Relaxed surfaces of Mn3Co8Si5 (Pm-3m)

Miller indices refer to the conventional cell with roughly a = 5.6 Å. A slab's termination, or an adsorbate's site, needn't be the most stable one. Unless it was free, the lattice is the bulk crystal's, which may come from another functional.

A (110) slab (24 Co, 9 Mn and 15 Si atoms, net moment 54.1 μB), relaxed in r2SCAN with the first 16 atoms held:
48
Lattice="5.5709 0 0 0 7.8784 0 0 0 24.1706" pbc="T T F"
Si 0 0 11.079
Si 2.785 0 11.079
Co 1.363 1.927 11.079
Co 4.208 1.927 11.079
Mn 0 3.939 11.079
Si 2.785 3.939 11.079
Co 1.363 5.951 11.079
Co 4.208 5.951 11.079
Co 1.363 0 13.006
Co 4.208 0 13.006
Si 0 1.97 13.049
Mn 2.785 1.97 13.049
Si 0 5.909 13.049
Mn 2.785 5.909 13.049
Co 1.363 3.939 13.091
Co 4.208 3.939 13.091
Mn 0 0 7.023
Co 1.408 2.063 7.129
Co 4.163 2.063 7.129
Si 0 3.939 7.11
Co 1.408 5.816 7.129
Co 4.163 5.816 7.129
Si 2.785 0 7.219
Si 2.785 3.939 7.247
Co 1.344 0 9.135
Co 4.227 0 9.135
Si 0 1.982 9.07
Mn 2.785 1.966 9.106
Co 1.358 3.939 9.114
Co 4.213 3.939 9.114
Si 0 5.896 9.07
Mn 2.785 5.912 9.106
Mn 0 0 15.001
Co 1.376 2.002 15.006
Co 4.194 2.002 15.006
Si 0 3.939 14.977
Co 1.376 5.876 15.006
Co 4.194 5.876 15.006
Si 2.785 0 15.061
Si 2.785 3.939 15.08
Co 1.252 3.939 16.867
Co 4.319 3.939 16.867
Co 1.352 0 16.963
Co 4.219 0 16.963
Si 0 1.925 16.963
Si 0 5.954 16.963
Mn 2.785 2.004 17.087
Mn 2.785 5.874 17.087

A (211) slab (40 Co, 15 Mn and 25 Si atoms, net moment 91 μB), relaxed in r2SCAN with the first 24 atoms held:
80
Lattice="7.8784 0 0 0 9.649 0 0 0 25.7007" pbc="T T F"
Mn 0 0 11.738
Si 3.939 0 11.738
Co 0 2.43 11.689
Co 3.939 2.36 11.738
Si 0 4.825 11.738
Si 3.939 4.825 11.738
Co 3.939 7.289 11.738
Co 0 7.219 11.787
Co 2.012 0.787 12.85
Co 5.866 0.787 12.85
Mn 1.97 3.216 12.875
Mn 5.909 3.216 12.875
Co 1.927 5.646 12.9
Co 5.951 5.646 12.9
Si 1.97 8.041 12.875
Si 5.909 8.041 12.875
Si 0 1.608 14.012
Si 3.939 1.608 14.012
Co 0 4.073 14.012
Si 0 6.433 14.012
Mn 3.939 6.433 14.012
Co 0 8.793 14.012
Co 3.939 8.862 13.963
Co 3.939 4.003 14.061
Mn 0 6.328 7.184
Co 0 8.829 7.21
Si 0 1.53 7.292
Co 0 3.89 7.433
Mn 2.038 9.647 8.255
Mn 5.84 9.647 8.255
Co 1.818 2.453 8.426
Co 6.061 2.453 8.426
Si 1.971 4.791 8.35
Si 5.908 4.791 8.35
Co 1.977 7.162 8.351
Co 5.902 7.162 8.351
Mn 3.939 3.238 9.321
Co 3.939 5.682 9.357
Si 0 8.018 9.434
Si 3.939 8.053 9.42
Co 0 0.793 9.508
Si 0 3.206 9.55
Co 0 5.573 9.522
Co 3.939 0.794 9.571
Si 1.982 1.608 10.583
Si 5.896 1.608 10.583
Co 1.95 4.008 10.607
Co 5.928 4.008 10.607
Mn 1.983 6.433 10.603
Mn 5.895 6.433 10.603
Co 2.008 8.858 10.617
Co 5.871 8.858 10.617
Co 2.026 2.424 15.154
Co 5.853 2.424 15.154
Si 1.976 4.818 15.159
Si 5.902 4.818 15.159
Co 1.932 7.214 15.151
Co 5.947 7.214 15.151
Mn 2.002 9.641 15.155
Mn 5.877 9.641 15.155
Co 0 0.782 16.243
Co 0 5.679 16.212
Mn 0 3.222 16.263
Si 3.939 3.253 16.31
Co 3.939 5.551 16.281
Si 3.939 8.032 16.279
Si 0 8.066 16.312
Co 3.939 0.884 16.422
Si 1.891 1.622 17.341
Si 5.987 1.622 17.341
Co 1.983 3.966 17.401
Co 5.896 3.966 17.401
Mn 2.032 6.444 17.512
Mn 5.847 6.444 17.512
Co 1.97 8.938 17.454
Co 5.908 8.938 17.454
Si 0 4.837 18.38
Co 0 2.334 18.499
Co 0 7.288 18.545
Si 0 9.627 18.511

A (210) slab (40 Co, 15 Mn and 25 Si atoms, net moment 90.6 μB), relaxed in r2SCAN with the first 28 atoms held:
80
Lattice="5.5709 0 0 0 12.4568 0 0 0 26.6829" pbc="T T F"
Si 0 4.983 11.459
Si 2.785 4.983 11.459
Si 0 11.211 11.459
Mn 2.785 11.211 11.459
Co 1.363 0.609 12.123
Co 4.208 0.609 12.123
Co 1.363 6.811 12.069
Co 4.208 6.811 12.069
Si 0 2.491 12.705
Mn 2.785 2.491 12.705
Mn 0 8.72 12.705
Si 2.785 8.72 12.705
Co 1.363 4.373 13.288
Co 4.208 4.373 13.288
Co 1.363 10.629 13.341
Co 4.208 10.629 13.341
Si 0 0 13.951
Si 2.785 0 13.951
Si 0 6.228 13.951
Mn 2.785 6.228 13.951
Co 1.363 1.828 14.56
Co 4.208 1.828 14.56
Co 1.363 8.083 14.614
Co 4.208 8.083 14.614
Mn 0 3.737 15.197
Si 2.785 3.737 15.197
Si 0 9.965 15.197
Mn 2.785 9.965 15.197
Co 1.26 10.447 7.246
Co 4.311 10.447 7.246
Mn 2.785 12.402 7.626
Mn 0 6.147 7.654
Si 0 12.384 7.769
Si 2.785 6.358 7.938
Co 1.304 1.826 8.333
Co 4.266 1.826 8.333
Co 1.398 8.18 8.341
Co 4.173 8.18 8.341
Mn 2.785 3.764 8.749
Si 0 3.703 8.966
Si 0 9.949 9.037
Si 2.785 9.99 8.985
Co 1.346 5.593 9.626
Co 4.225 5.593 9.626
Co 1.377 11.799 9.609
Co 4.194 11.799 9.609
Si 2.785 1.279 10.141
Mn 0 1.249 10.227
Si 0 7.484 10.192
Mn 2.785 7.483 10.228
Co 1.383 3.165 10.827
Co 4.188 3.165 10.827
Co 1.366 9.349 10.81
Co 4.205 9.349 10.81
Co 1.365 5.641 15.818
Co 4.205 5.641 15.818
Co 1.342 11.843 15.805
Co 4.229 11.843 15.805
Mn 2.785 1.236 16.431
Si 0 1.232 16.48
Si 2.785 7.447 16.482
Si 0 7.474 16.459
Co 1.365 3.092 17.02
Co 4.206 3.092 17.02
Co 1.385 9.325 17.061
Co 4.186 9.325 17.061
Si 2.785 11.267 17.631
Si 0 4.964 17.679
Mn 2.785 4.98 17.707
Mn 0 11.188 17.886
Co 1.331 6.822 18.249
Co 4.24 6.822 18.249
Co 1.422 0.729 18.33
Co 4.148 0.729 18.33
Si 2.785 2.595 18.822
Si 0 8.617 18.797
Si 0 2.478 18.918
Mn 2.785 8.76 18.992
Co 1.325 4.271 19.444
Co 4.246 4.271 19.444

A (221) slab (48 Co, 18 Mn and 30 Si atoms, net moment 105.4 μB), relaxed in r2SCAN with the first 40 atoms held:
96
Lattice="7.8784 0 0 3.9392 11.8176 0 0 0 26.7642" pbc="T T F"
Co 1.927 1.341 11.328
Co 5.951 1.341 11.328
Co 3.939 7.264 11.288
Co 7.878 7.236 11.368
Mn 3.939 2.626 11.782
Si 7.878 2.626 11.782
Si 5.909 8.535 11.782
Si 9.848 8.535 11.782
Co 1.927 3.911 12.237
Co 5.951 3.911 12.237
Co 3.939 9.834 12.196
Co 7.878 9.805 12.277
Si 3.939 5.252 12.711
Si 7.878 5.252 12.711
Mn 5.909 11.161 12.711
Mn 9.848 11.161 12.711
Co 7.878 0.699 13.145
Co 3.939 0.671 13.225
Co 5.951 6.594 13.185
Co 9.805 6.594 13.185
Si 1.97 1.97 13.639
Si 5.909 1.97 13.639
Mn 3.939 7.878 13.639
Si 7.878 7.878 13.639
Co 3.939 3.24 14.134
Co 7.878 3.268 14.053
Co 5.951 9.163 14.094
Co 9.805 9.163 14.094
Mn 1.97 4.596 14.568
Mn 5.909 4.596 14.568
Si 3.939 10.505 14.568
Si 7.878 10.505 14.568
Co 2.012 0.028 15.042
Co 5.866 0.028 15.042
Co 7.878 5.951 15.002
Co 3.939 5.923 15.082
Si 3.939 1.313 15.496
Mn 7.878 1.313 15.496
Si 5.909 7.222 15.496
Si 9.848 7.222 15.496
Si 7.878 1.392 7.383
Co 2.001 2.678 7.698
Co 5.878 2.678 7.698
Mn 7.878 3.99 8.014
Si 3.939 3.911 8.093
Co 2.057 5.281 8.554
Co 5.821 5.281 8.554
Co 3.939 11.185 8.628
Mn 2.073 0.586 8.952
Mn 5.805 0.586 8.952
Si 3.939 6.531 9.08
Si 7.878 6.546 9.077
Co 3.939 2.056 9.485
Co 5.815 7.875 9.461
Co 9.942 7.875 9.461
Co 7.878 2.001 9.584
Mn 7.878 9.277 9.796
Si 1.98 3.302 9.931
Si 5.899 3.302 9.931
Si 3.939 9.24 9.906
Co 3.939 4.586 10.403
Co 7.878 4.558 10.422
Co 5.837 10.462 10.412
Co 9.92 10.462 10.412
Si 7.878 11.781 10.756
Mn 5.909 5.922 10.855
Mn 9.848 5.922 10.855
Si 3.939 11.811 10.867
Co 2.002 2.609 15.943
Co 5.877 2.609 15.943
Co 3.939 8.52 15.929
Co 7.878 8.519 15.9
Si 3.939 3.898 16.463
Si 7.878 3.918 16.451
Mn 5.949 9.857 16.566
Mn 9.808 9.857 16.566
Co 7.878 11.338 16.812
Co 1.983 5.229 16.854
Co 5.896 5.229 16.854
Co 3.939 11.194 16.929
Si 3.939 6.495 17.21
Si 1.929 0.651 17.353
Si 5.949 0.651 17.353
Mn 7.878 6.647 17.446
Co 3.939 1.88 17.669
Co 7.878 1.928 17.769
Co 5.702 7.731 17.786
Co 10.055 7.731 17.786
Si 3.939 9.241 18.166
Mn 2.002 3.225 18.373
Mn 5.876 3.225 18.373
Co 7.878 4.615 18.728
Co 3.939 4.742 18.651
Si 5.954 5.831 19.132
Si 9.802 5.831 19.132
Co 3.939 7.148 19.442
